Relaxed structures from a DFT study of an adlayer of Cp on Si-terminated Mo3Si(110)

They can include metastable forms and reference structures, such as a clean host or a free molecule. Learned potentials proposed many of the starting structures, and made any amorphous part.

A slab (C30H30Mo72Si36), relaxed in rev-vdW-DF2 with the first 48 atoms held:
168
Lattice="14.6733 0 0 -4.8911 13.8341 0 0 0 25" pbc="T T F"
Si 7.337 0 6
Si 3.261 1.153 6
Si -0.815 2.306 6
Si 9.782 3.459 6
Si 5.706 4.611 6
Si 1.63 5.764 6
Si -2.446 6.917 6
Si 8.152 8.07 6
Si 4.076 9.223 6
Si 0 10.376 6
Si -4.076 11.528 6
Si 6.522 12.681 6
Mo 0.815 0.288 6.865
Mo 9.782 0.865 6.865
Mo 7.337 2.594 6.865
Mo 1.63 3.17 6.865
Mo -0.815 4.9 6.865
Mo 8.152 5.476 6.865
Mo 5.706 7.205 6.865
Mo 0 7.782 6.865
Mo -2.446 9.511 6.865
Mo 6.521 10.087 6.865
Mo 4.076 11.817 6.865
Mo -1.63 12.393 6.865
Mo 5.299 0.576 7.729
Mo 12.635 0.576 7.729
Mo 4.484 2.882 7.729
Mo 11.82 2.882 7.729
Mo 3.668 5.188 7.729
Mo 11.005 5.188 7.729
Mo 2.853 7.493 7.729
Mo 10.19 7.493 7.729
Mo 2.038 9.799 7.729
Mo 9.375 9.799 7.729
Mo 1.223 12.105 7.729
Mo 8.559 12.105 7.729
Mo 8.152 0.288 8.594
Mo 2.446 0.865 8.594
Mo 0 2.594 8.594
Mo 8.967 3.17 8.594
Mo 6.522 4.9 8.594
Mo 0.815 5.476 8.594
Mo -1.63 7.205 8.594
Mo 7.337 7.782 8.594
Mo 4.891 9.511 8.594
Mo -0.815 10.087 8.594
Mo -3.261 11.817 8.594
Mo 5.706 12.393 8.594
Si 2.438 3.454 9.433
Si -1.633 4.624 9.438
Si 0.815 8.062 9.438
Si -3.255 9.222 9.44
Si 7.331 10.362 9.448
Si 3.275 11.535 9.435
Si -0.82 12.689 9.439
Si -4.885 13.826 9.439
Si 10.591 1.155 9.451
Si 6.528 2.312 9.456
Si 8.95 5.761 9.451
Si 4.906 6.914 9.451
Mo 4.167 1.487 10.308
Mo 12.973 1.993 10.314
Mo 10.662 3.798 10.327
Mo 4.798 4.287 10.334
Mo 2.552 6.078 10.3
Mo 11.299 6.622 10.31
Mo 9.071 8.363 10.323
Mo 3.187 8.888 10.332
Mo 0.906 10.7 10.285
Mo 9.71 11.183 10.321
Mo 7.404 12.982 10.314
Mo 1.546 13.537 10.328
Mo 1.219 1.731 11.13
Mo 0.415 4.024 11.131
Mo -0.405 6.335 11.146
Mo -1.228 8.648 11.148
Mo 6.107 8.65 11.146
Mo -2.037 10.953 11.141
Mo 5.284 10.954 11.145
Mo -2.854 13.255 11.138
Mo 4.482 13.254 11.148
Mo 8.563 1.731 11.156
Mo 7.744 4.025 11.165
Mo 6.931 6.34 11.166
Mo 11.388 1.411 12.032
Mo 12.321 4.323 12.027
Mo 1.536 8.337 12.048
Mo 8.072 10.662 12.048
Mo 9.015 13.568 12.018
Mo 3.132 3.701 12.115
Mo 2.491 11.264 12.068
Mo -0.082 12.935 12.05
Mo 5.806 2.037 12.18
Mo 9.653 6.003 12.191
Mo 4.19 6.676 12.183
Mo 10.765 8.981 12.164
Si 1.721 5.811 12.639
Si 12.144 6.842 12.644
Si 3.332 1.167 12.662
Si 5.602 4.57 12.678
Si 8.239 8.139 12.67
Si 0.077 10.408 12.663
Si 13.848 2.283 12.819
Si 9.859 3.425 12.789
Si 4.028 9.252 12.778
Si 10.562 11.554 12.759
Si 6.562 12.71 12.819
Si 2.422 13.787 12.773
H 6.985 2.737 14.396
H 8.125 5.54 14.436
H 5.763 7.175 14.435
C 9.142 5.2 14.635
C 4.74 7.497 14.629
H 4.972 12.071 14.585
C 7.465 0.527 14.736
C 6.629 1.743 14.665
H 10.071 9.045 14.708
C 10.963 9.674 14.7
C -3.764 11.156 14.729
C 6.012 12.398 14.725
C -0.321 2.386 14.781
C 9.53 3.777 14.777
C 4.33 8.915 14.76
H 8.548 0.596 14.867
H 0.327 4.556 14.91
C 0.599 3.507 15.021
C -2.416 9.293 15.049
H 7.062 10.389 15.008
H 0.06 0.168 15.092
C 0.462 1.181 15.116
H 8.789 3.041 15.1
H 3.706 5.619 15.148
C 10.205 5.977 15.087
C 3.686 6.703 15.07
H -2.05 8.269 15.125
H 5.063 9.664 15.078
C -2.442 11.576 15.133
H 13.345 2.463 15.212
H 10.202 7.059 15.178
H 10.026 11.645 15.158
H -2.128 12.615 15.211
H 10.598 0.742 15.299
C 5.414 1.458 15.278
C -1.634 10.463 15.292
C 6.979 11.439 15.295
C 1.74 1.558 15.425
H 4.591 2.161 15.385
C 1.829 3.005 15.362
C 10.833 3.807 15.424
C 3.014 8.867 15.384
C 2.616 7.558 15.517
C 1.79 13.405 15.494
C 6.261 13.651 15.456
H 2.717 3.593 15.596
C 11.253 5.109 15.554
H 2.413 9.745 15.617
H -0.58 10.47 15.569
H 2.555 0.895 15.707
H 11.397 2.917 15.697
H 2.121 12.396 15.738
C 5.442 0.114 15.767
H 12.215 5.439 15.945
H 1.652 7.212 15.887
C 7.759 12.097 16.213
H -0.266 13.443 16.28
C 7.319 13.467 16.308
H 8.571 11.658 16.793
H 12.661 0.388 16.951

A slab (C30H30Mo72Si36), relaxed in rev-vdW-DF2 with the first 48 atoms held:
168
Lattice="14.6733 0 0 -4.8911 13.8341 0 0 0 25" pbc="T T F"
Si 7.337 0 6
Si 3.261 1.153 6
Si -0.815 2.306 6
Si 9.782 3.459 6
Si 5.706 4.611 6
Si 1.63 5.764 6
Si -2.446 6.917 6
Si 8.152 8.07 6
Si 4.076 9.223 6
Si 0 10.376 6
Si -4.076 11.528 6
Si 6.522 12.681 6
Mo 0.815 0.288 6.865
Mo 9.782 0.865 6.865
Mo 7.337 2.594 6.865
Mo 1.63 3.17 6.865
Mo -0.815 4.9 6.865
Mo 8.152 5.476 6.865
Mo 5.706 7.205 6.865
Mo 0 7.782 6.865
Mo -2.446 9.511 6.865
Mo 6.521 10.087 6.865
Mo 4.076 11.817 6.865
Mo -1.63 12.393 6.865
Mo 5.299 0.576 7.729
Mo 12.635 0.576 7.729
Mo 4.484 2.882 7.729
Mo 11.82 2.882 7.729
Mo 3.668 5.188 7.729
Mo 11.005 5.188 7.729
Mo 2.853 7.493 7.729
Mo 10.19 7.493 7.729
Mo 2.038 9.799 7.729
Mo 9.375 9.799 7.729
Mo 1.223 12.105 7.729
Mo 8.559 12.105 7.729
Mo 8.152 0.288 8.594
Mo 2.446 0.865 8.594
Mo 0 2.594 8.594
Mo 8.967 3.17 8.594
Mo 6.522 4.9 8.594
Mo 0.815 5.476 8.594
Mo -1.63 7.205 8.594
Mo 7.337 7.782 8.594
Mo 4.891 9.511 8.594
Mo -0.815 10.087 8.594
Mo -3.261 11.817 8.594
Mo 5.706 12.393 8.594
Si 10.59 1.168 9.434
Si 6.518 2.315 9.44
Si 2.424 3.471 9.449
Si 13.039 4.617 9.413
Si 8.956 5.755 9.434
Si 4.899 6.925 9.431
Si 0.817 8.068 9.404
Si 7.343 10.361 9.445
Si 3.277 11.519 9.421
Si -0.814 12.682 9.438
Si -4.887 13.831 9.438
Si -3.243 9.205 9.459
Mo 4.166 1.481 10.303
Mo 12.969 2.019 10.318
Mo 4.794 4.304 10.324
Mo 2.537 6.124 10.34
Mo 11.311 6.581 10.345
Mo 9.071 8.356 10.324
Mo 0.912 10.666 10.289
Mo 9.713 11.184 10.319
Mo 7.41 12.984 10.305
Mo 1.546 13.531 10.321
Mo 10.692 3.816 10.382
Mo 3.155 8.871 10.385
Mo 1.217 1.724 11.129
Mo 8.545 1.709 11.118
Mo 7.732 4.029 11.139
Mo -0.407 6.338 11.113
Mo 6.108 8.652 11.14
Mo -2.032 10.963 11.133
Mo 5.296 10.971 11.117
Mo -2.851 13.259 11.13
Mo 4.485 13.254 11.134
Mo 0.363 4.005 11.172
Mo 6.927 6.343 11.176
Mo -1.172 8.671 11.167
Mo 11.381 1.362 11.998
Mo 2.501 11.322 12.032
Mo 9.011 13.554 12.022
Mo 3.152 3.688 12.09
Mo 10.757 9.005 12.148
Mo 8.071 10.66 12.064
Mo -0.059 12.954 12.064
Mo 5.797 2.039 12.158
Mo 12.379 4.367 12.232
Mo 9.571 6.029 12.207
Mo 4.276 6.66 12.203
Mo 1.461 8.295 12.26
Si 1.651 5.728 12.618
Si 12.203 6.93 12.617
Si 3.329 1.166 12.666
Si 9.757 3.352 12.67
Si 5.639 4.549 12.674
Si 8.21 8.16 12.672
Si 4.079 9.318 12.687
Si 0.083 10.46 12.672
Si 13.854 2.239 12.838
Si 10.576 11.567 12.758
Si 6.562 12.703 12.807
Si 2.432 13.814 12.777
C 11.739 4.256 14.334
C 11.811 5.751 14.35
H 7.304 2.747 14.362
C 2.02 6.856 14.363
C 2.076 8.357 14.359
C 10.261 3.857 14.463
C 9.53 5.161 14.546
C 10.41 6.232 14.538
C 3.428 6.39 14.543
C 3.551 8.769 14.478
H 6.368 10.015 14.469
C 4.297 7.47 14.551
H 4.911 12.273 14.614
C 7.591 0.52 14.735
C 6.858 1.8 14.661
H 10.07 9.152 14.732
C 10.98 9.753 14.734
C -3.712 11.235 14.734
C 6.005 12.252 14.696
C -0.305 2.18 14.813
H 8.466 5.239 14.778
H 3.682 5.373 14.829
H 5.363 7.405 14.779
H 8.679 0.51 14.858
H 10.172 7.235 14.872
C 6.68 10.959 14.914
H 0.374 0.025 14.959
H 12.422 3.752 15.019
H -2.081 6.172 15.002
H 1.25 6.409 15.011
H 1.377 8.865 15.031
C 0.632 1.075 15.073
H 0.043 4.405 15.116
C -2.406 9.348 15.075
C -2.376 11.633 15.115
H 13.363 2.052 15.242
C 0.449 3.395 15.167
H -2.059 8.322 15.175
H 10.1 11.747 15.178
H -2.038 12.665 15.179
C 5.615 1.616 15.256
H 10.033 3.139 15.267
H 3.781 9.484 15.284
C -1.594 10.504 15.287
C 1.841 1.595 15.446
H 4.845 2.38 15.354
C 1.729 3.041 15.497
C 1.837 13.467 15.496
H -0.539 10.494 15.562
C 6.694 13.19 15.584
H 11.328 0.41 15.688
H 2.736 1.031 15.705
H 2.077 12.432 15.74
C 5.535 0.274 15.754
H 2.529 3.721 15.792
C 7.721 11.156 15.793
H 8.42 10.392 16.131
C 7.737 12.537 16.199
H -0.217 13.667 16.254
H 8.464 12.989 16.874

A slab (C30H30Mo72Si36), relaxed in rev-vdW-DF2 with the first 48 atoms held:
168
Lattice="14.6733 0 0 -4.8911 13.8341 0 0 0 25" pbc="T T F"
Si 7.337 0 6
Si 3.261 1.153 6
Si -0.815 2.306 6
Si 9.782 3.459 6
Si 5.706 4.611 6
Si 1.63 5.764 6
Si -2.446 6.917 6
Si 8.152 8.07 6
Si 4.076 9.223 6
Si 0 10.376 6
Si -4.076 11.528 6
Si 6.522 12.681 6
Mo 0.815 0.288 6.865
Mo 9.782 0.865 6.865
Mo 7.337 2.594 6.865
Mo 1.63 3.17 6.865
Mo -0.815 4.9 6.865
Mo 8.152 5.476 6.865
Mo 5.706 7.205 6.865
Mo 0 7.782 6.865
Mo -2.446 9.511 6.865
Mo 6.521 10.087 6.865
Mo 4.076 11.817 6.865
Mo -1.63 12.393 6.865
Mo 5.299 0.576 7.729
Mo 12.635 0.576 7.729
Mo 4.484 2.882 7.729
Mo 11.82 2.882 7.729
Mo 3.668 5.188 7.729
Mo 11.005 5.188 7.729
Mo 2.853 7.493 7.729
Mo 10.19 7.493 7.729
Mo 2.038 9.799 7.729
Mo 9.375 9.799 7.729
Mo 1.223 12.105 7.729
Mo 8.559 12.105 7.729
Mo 8.152 0.288 8.594
Mo 2.446 0.865 8.594
Mo 0 2.594 8.594
Mo 8.967 3.17 8.594
Mo 6.522 4.9 8.594
Mo 0.815 5.476 8.594
Mo -1.63 7.205 8.594
Mo 7.337 7.782 8.594
Mo 4.891 9.511 8.594
Mo -0.815 10.087 8.594
Mo -3.261 11.817 8.594
Mo 5.706 12.393 8.594
Si 0.003 -0.001 9.438
Si 10.587 1.168 9.444
Si 6.522 2.314 9.445
Si 2.431 3.457 9.443
Si -1.633 4.622 9.419
Si 8.954 5.75 9.433
Si 0.817 8.067 9.43
Si -3.252 9.206 9.447
Si 7.334 10.361 9.447
Si 3.274 11.533 9.431
Si -0.819 12.69 9.438
Si 4.904 6.912 9.452
Mo 4.167 1.487 10.309
Mo 12.968 2.019 10.319
Mo 4.795 4.289 10.331
Mo 2.547 6.075 10.302
Mo 11.307 6.578 10.344
Mo 9.072 8.351 10.325
Mo 3.184 8.887 10.332
Mo 0.905 10.7 10.284
Mo 9.714 11.186 10.311
Mo 7.406 12.986 10.307
Mo 1.545 13.536 10.328
Mo 10.689 3.812 10.382
Mo 1.218 1.732 11.126
Mo 8.543 1.701 11.129
Mo -0.395 6.337 11.133
Mo -1.209 8.669 11.145
Mo 6.101 8.65 11.139
Mo 5.282 10.95 11.143
Mo -2.037 10.963 11.14
Mo 4.481 13.239 11.143
Mo -2.852 13.263 11.132
Mo 0.382 4.023 11.159
Mo 7.728 4.026 11.151
Mo 6.932 6.343 11.17
Mo 11.392 1.358 12.01
Mo 1.532 8.333 12.043
Mo 8.079 10.667 12.039
Mo 9.014 13.563 12.012
Mo 3.131 3.705 12.115
Mo 10.745 9.007 12.149
Mo 2.493 11.266 12.066
Mo -0.075 12.948 12.058
Mo 5.807 2.042 12.17
Mo 12.383 4.364 12.23
Mo 9.568 6.032 12.211
Mo 4.19 6.675 12.18
Si 1.714 5.808 12.642
Si 12.194 6.928 12.617
Si 3.327 1.173 12.666
Si 9.763 3.349 12.676
Si 5.601 4.572 12.676
Si 8.198 8.169 12.677
Si 0.084 10.423 12.664
Si 13.873 2.253 12.835
Si 4.026 9.252 12.776
Si 10.564 11.568 12.757
Si 6.568 12.689 12.819
Si 2.426 13.787 12.78
C 11.745 4.257 14.334
C 11.825 5.751 14.349
H 7.298 2.733 14.357
H 5.79 7.218 14.416
C 10.265 3.866 14.467
C 10.427 6.24 14.543
C 6.828 1.795 14.648
C 9.541 5.174 14.551
C 4.764 7.523 14.622
H 4.982 12.15 14.623
C 7.533 0.499 14.735
C 10.901 9.761 14.745
C -3.761 11.244 14.734
C 6.033 12.453 14.739
C -0.231 2.235 14.797
H 8.478 5.258 14.788
C 4.329 8.934 14.76
H 9.978 9.183 14.762
H 8.616 0.467 14.886
H 10.194 7.245 14.872
H 0.342 0.059 15.04
H 12.429 3.751 15.017
H 0.241 4.454 14.963
H -2.058 6.168 14.992
C 0.659 1.099 15.077
C 0.593 3.427 15.053
H 3.764 5.626 15.133
C 3.724 6.709 15.06
C -2.493 9.335 15.089
H 5.048 9.696 15.076
H 7.032 10.427 15.064
C -2.417 11.617 15.117
C 5.58 1.641 15.243
H -2.169 8.303 15.207
H 10.053 11.772 15.164
H -2.057 12.642 15.17
H 10.69 0.826 15.257
H 13.446 2.177 15.258
H 4.831 2.424 15.34
C 1.871 3.026 15.343
H 10.035 3.156 15.277
C -1.658 10.475 15.294
C 6.978 11.484 15.328
C 1.908 1.575 15.371
C 3.015 8.86 15.387
C 6.325 13.721 15.432
C 2.641 7.544 15.515
C 1.757 13.47 15.497
H 2.78 0.98 15.633
H 2.714 3.681 15.565
H 2.4 9.727 15.625
H -0.602 10.441 15.56
C 5.471 0.303 15.751
H 1.978 12.433 15.751
H 1.684 7.179 15.886
C 7.784 12.144 16.222
C 7.383 13.528 16.281
H -0.287 13.72 16.261
H 8.588 11.699 16.807
H 12.749 0.452 16.904

A slab (C35H35Mo72Si36), relaxed in rev-vdW-DF2 with the first 48 atoms held:
178
Lattice="14.6733 0 0 -4.8911 13.8341 0 0 0 25" pbc="T T F"
Si 7.337 0 6
Si 3.261 1.153 6
Si -0.815 2.306 6
Si 9.782 3.459 6
Si 5.706 4.611 6
Si 1.63 5.764 6
Si -2.446 6.917 6
Si 8.152 8.07 6
Si 4.076 9.223 6
Si 0 10.376 6
Si -4.076 11.528 6
Si 6.522 12.681 6
Mo 0.815 0.288 6.865
Mo 9.782 0.865 6.865
Mo 7.337 2.594 6.865
Mo 1.63 3.17 6.865
Mo -0.815 4.9 6.865
Mo 8.152 5.476 6.865
Mo 5.706 7.205 6.865
Mo 0 7.782 6.865
Mo -2.446 9.511 6.865
Mo 6.521 10.087 6.865
Mo 4.076 11.817 6.865
Mo -1.63 12.393 6.865
Mo 5.299 0.576 7.729
Mo 12.635 0.576 7.729
Mo 4.484 2.882 7.729
Mo 11.82 2.882 7.729
Mo 3.668 5.188 7.729
Mo 11.005 5.188 7.729
Mo 2.853 7.493 7.729
Mo 10.19 7.493 7.729
Mo 2.038 9.799 7.729
Mo 9.375 9.799 7.729
Mo 1.223 12.105 7.729
Mo 8.559 12.105 7.729
Mo 8.152 0.288 8.594
Mo 2.446 0.865 8.594
Mo 0 2.594 8.594
Mo 8.967 3.17 8.594
Mo 6.522 4.9 8.594
Mo 0.815 5.476 8.594
Mo -1.63 7.205 8.594
Mo 7.337 7.782 8.594
Mo 4.891 9.511 8.594
Mo -0.815 10.087 8.594
Mo -3.261 11.817 8.594
Mo 5.706 12.393 8.594
Si 14.661 0.013 9.421
Si 10.598 1.139 9.428
Si 6.515 2.284 9.405
Si 2.434 3.438 9.439
Si -1.613 4.607 9.437
Si 4.891 6.927 9.43
Si 0.817 8.082 9.439
Si 11.406 9.221 9.442
Si 7.329 10.394 9.415
Si 3.273 11.545 9.44
Si -0.807 12.688 9.393
Si 8.986 5.758 9.452
Mo 10.712 3.752 10.319
Mo 4.805 4.265 10.288
Mo 2.507 6.099 10.309
Mo 11.355 6.584 10.337
Mo 9.051 8.4 10.326
Mo 3.169 8.942 10.339
Mo 0.898 10.727 10.306
Mo 9.67 11.23 10.318
Mo 4.182 1.448 10.362
Mo 12.953 1.978 10.39
Mo 7.42 13.008 10.391
Mo 1.539 13.49 10.388
Mo 8.522 1.707 11.124
Mo 7.704 4.023 11.124
Mo 6.937 6.336 11.096
Mo -1.21 8.632 11.106
Mo 6.173 8.649 11.103
Mo -2.027 10.958 11.094
Mo -2.836 13.271 11.097
Mo 1.204 1.735 11.158
Mo 0.412 4.061 11.151
Mo -0.386 6.343 11.171
Mo 5.303 10.942 11.157
Mo 4.473 13.252 11.185
Mo 4.153 6.646 11.994
Mo 3.162 3.767 12.05
Mo 9.685 6.029 12.084
Mo 10.718 8.953 12.083
Mo 11.222 1.438 12.201
Mo 5.888 2.163 12.164
Mo 12.373 4.462 12.202
Mo 1.563 8.387 12.151
Mo 8.019 10.52 12.182
Mo 2.589 11.162 12.208
Mo -0.191 12.884 12.177
Mo 9.143 13.545 12.203
Si 9.757 3.513 12.569
Si 5.63 4.672 12.645
Si -0.039 10.383 12.61
Si -4.047 11.481 12.573
Si 3.221 1.218 12.673
Si -0.787 2.303 12.722
Si 4.25 9.142 12.717
Si 6.474 12.691 12.723
Si 2.446 13.731 12.736
Si 1.724 5.845 12.832
Si -2.391 6.963 12.793
Si 8.125 8.01 12.777
C 2.523 9.617 14.087
H 1.637 8.925 14.219
C 11.731 1.754 14.3
C 10.667 2.804 14.288
C 9.681 12.152 14.295
C 8.619 13.206 14.299
C 0.153 13.462 14.289
C 4.094 0.831 14.413
C 6.49 0.176 14.457
C 6.318 1.659 14.505
C 4.987 2.019 14.538
C 13.089 2.461 14.474
C 12.744 3.915 14.511
C 11.369 4.106 14.485
C 8.97 10.852 14.474
C 2.4 11.014 14.502
C 7.595 11.046 14.471
C 7.257 12.502 14.463
H 1.469 3.114 14.588
C 3.865 9.117 14.618
H 7.144 2.35 14.693
H 10.416 8.513 14.71
H 6.866 10.274 14.709
H 1.435 11.454 14.74
H 4.609 3.011 14.76
H -1.228 4.674 14.849
H 10.85 4.989 14.83
C 1.395 5.384 14.772
H 0.308 5.519 14.765
C -2.256 7.466 14.794
C 7.921 7.528 14.777
C 11.494 8.621 14.787
H 9.48 9.97 14.832
H 9.788 2.582 14.913
C 8.878 6.405 14.879
H 9.954 6.542 14.902
H -4.123 12.367 14.934
H 13.705 0.207 14.974
H 11.531 0.916 14.97
C 1.879 4.013 15.047
H 3.861 8.104 15.03
H -0.097 12.659 14.998
C 6.633 6.939 15.089
H 5.698 7.488 15.119
C -2.458 9.761 15.101
H 3.317 0.747 15.196
C 8.172 5.253 15.17
C -0.979 8.024 15.197
H -2.841 10.776 15.161
H 13.692 2.126 15.336
H 8.593 4.261 15.312
C 6.783 5.579 15.29
H 12.104 6.539 15.294
H 8.169 8.476 15.273
C -1.099 9.392 15.346
C 3.575 11.312 15.32
H 6.654 12.824 15.33
H 2.148 13.609 15.323
H -0.08 7.442 15.366
C 4.387 10.228 15.425
H 5.987 4.883 15.551
C 2.15 6.234 15.701
H -0.306 10.075 15.652
H 2.023 7.309 15.806
H 3.759 12.279 15.789
C 2.855 4.084 16.013
H 5.311 10.182 16.001
H 3.389 3.241 16.449
C 3.036 5.46 16.404
H 3.752 5.816 17.144

A slab (C35H35Mo72Si36), relaxed in rev-vdW-DF2 with the first 48 atoms held:
178
Lattice="14.6733 0 0 -4.8911 13.8341 0 0 0 25" pbc="T T F"
Si 7.337 0 6
Si 3.261 1.153 6
Si -0.815 2.306 6
Si 9.782 3.459 6
Si 5.706 4.611 6
Si 1.63 5.764 6
Si -2.446 6.917 6
Si 8.152 8.07 6
Si 4.076 9.223 6
Si 0 10.376 6
Si -4.076 11.528 6
Si 6.522 12.681 6
Mo 0.815 0.288 6.865
Mo 9.782 0.865 6.865
Mo 7.337 2.594 6.865
Mo 1.63 3.17 6.865
Mo -0.815 4.9 6.865
Mo 8.152 5.476 6.865
Mo 5.706 7.205 6.865
Mo 0 7.782 6.865
Mo -2.446 9.511 6.865
Mo 6.521 10.087 6.865
Mo 4.076 11.817 6.865
Mo -1.63 12.393 6.865
Mo 5.299 0.576 7.729
Mo 12.635 0.576 7.729
Mo 4.484 2.882 7.729
Mo 11.82 2.882 7.729
Mo 3.668 5.188 7.729
Mo 11.005 5.188 7.729
Mo 2.853 7.493 7.729
Mo 10.19 7.493 7.729
Mo 2.038 9.799 7.729
Mo 9.375 9.799 7.729
Mo 1.223 12.105 7.729
Mo 8.559 12.105 7.729
Mo 8.152 0.288 8.594
Mo 2.446 0.865 8.594
Mo 0 2.594 8.594
Mo 8.967 3.17 8.594
Mo 6.522 4.9 8.594
Mo 0.815 5.476 8.594
Mo -1.63 7.205 8.594
Mo 7.337 7.782 8.594
Mo 4.891 9.511 8.594
Mo -0.815 10.087 8.594
Mo -3.261 11.817 8.594
Mo 5.706 12.393 8.594
Si 10.583 1.16 9.436
Si 6.53 2.333 9.444
Si 2.449 3.462 9.403
Si 13.04 4.611 9.403
Si 8.959 5.737 9.443
Si 4.901 6.906 9.43
Si 0.81 8.041 9.449
Si -3.257 9.215 9.437
Si 7.325 10.378 9.435
Si 3.272 11.526 9.442
Si -0.814 12.686 9.436
Si 14.656 0.025 9.468
Mo 4.157 1.509 10.293
Mo 12.924 2.014 10.34
Mo 11.331 6.562 10.294
Mo 9.045 8.373 10.31
Mo 3.172 8.855 10.303
Mo 0.896 10.669 10.302
Mo 9.712 11.23 10.292
Mo 1.558 13.527 10.309
Mo 10.707 3.773 10.391
Mo 4.782 4.304 10.391
Mo 2.558 6.065 10.351
Mo 7.397 13.029 10.361
Mo 0.411 4.039 11.094
Mo 6.095 8.638 11.149
Mo -1.233 8.659 11.131
Mo -2.039 10.956 11.132
Mo 5.296 10.955 11.11
Mo -2.839 13.251 11.124
Mo 1.275 1.741 11.155
Mo 8.564 1.711 11.152
Mo 7.746 4.037 11.16
Mo -0.457 6.335 11.158
Mo 6.926 6.36 11.154
Mo 4.508 13.264 11.177
Mo 10.656 8.988 12.036
Mo 8.112 10.65 11.978
Mo 2.496 11.268 12.012
Mo -0.052 12.929 12.031
Mo 5.817 1.967 12.082
Mo 9.66 6.108 12.088
Mo 1.478 8.329 12.138
Mo 9.083 13.566 12.108
Mo 11.258 1.302 12.221
Mo 3.09 3.672 12.246
Mo 12.405 4.402 12.24
Mo 4.243 6.749 12.222
Si -0.805 2.276 12.598
Si 1.619 5.795 12.616
Si 3.965 9.263 12.646
Si 3.373 1.116 12.666
Si 9.748 3.51 12.696
Si 5.748 4.551 12.7
Si 12.105 6.957 12.662
Si 8.186 8.161 12.78
Si -0.002 10.405 12.767
Si 10.591 11.516 12.774
Si 2.407 13.766 12.787
Si 6.497 12.585 12.886
C 12.929 2.984 14.321
C 3.583 3.999 14.34
C 11.915 4.09 14.33
C 2.573 5.112 14.345
H 5.803 9.768 14.395
C 12.158 1.719 14.514
C 10.797 1.986 14.523
H 7.346 2.521 14.539
C 10.521 3.456 14.47
C 4.98 4.629 14.481
H 8.159 5.557 14.505
C 4.708 6.097 14.569
C 3.353 6.37 14.552
C 7.575 0.262 14.753
H 10.041 1.262 14.812
C 8.604 6.5 14.824
C 7.932 7.812 14.766
C 0.929 8.916 14.801
H 1.999 9.121 14.809
C -0.098 9.986 14.763
C 6.435 11.897 14.833
C -3.929 12.009 14.757
H 8.711 13.024 14.781
C 9.79 13.142 14.792
H 8.654 0.143 14.877
H 12.624 0.808 14.867
C 6.91 1.574 14.859
H 5.466 6.822 14.852
H 2.906 7.305 14.866
H 6.854 7.909 14.913
H 7.511 11.671 14.945
H -0.868 3.16 14.963
H 3.351 3.162 15.004
H 1.699 4.932 14.991
H 12.152 4.926 14.993
C 5.635 10.66 14.993
C 0.712 0.459 15.1
C 0.288 7.724 15.113
C -1.339 9.325 15.122
C -2.65 12.598 15.112
H 0.297 1.457 15.211
H -2.309 9.813 15.166
H 0.144 10.962 15.198
H 10.45 11.058 15.221
H -1.712 12.053 15.169
C 2.089 0.125 15.281
H 9.904 3.834 15.301
H 5.604 4.232 15.298
H 0.759 6.756 15.253
C -1.107 7.977 15.293
C 9.831 6.685 15.44
H 2.879 0.83 15.534
C 5.701 1.382 15.504
H -1.856 7.222 15.53
C 8.81 8.726 15.482
C 1.815 13.168 15.462
H 10.572 5.914 15.625
H 2.047 12.113 15.599
H 4.968 2.154 15.724
H 8.574 9.772 15.67
C 9.957 8.057 15.84
C 5.577 0.001 15.875
C 5.921 12.78 15.917
C 4.722 10.829 15.991
H 6.328 13.752 16.18
H 3.992 10.092 16.328
H 10.815 8.483 16.358
H -0.161 13.401 16.404
C 4.903 12.149 16.566
H 4.321 12.558 17.392
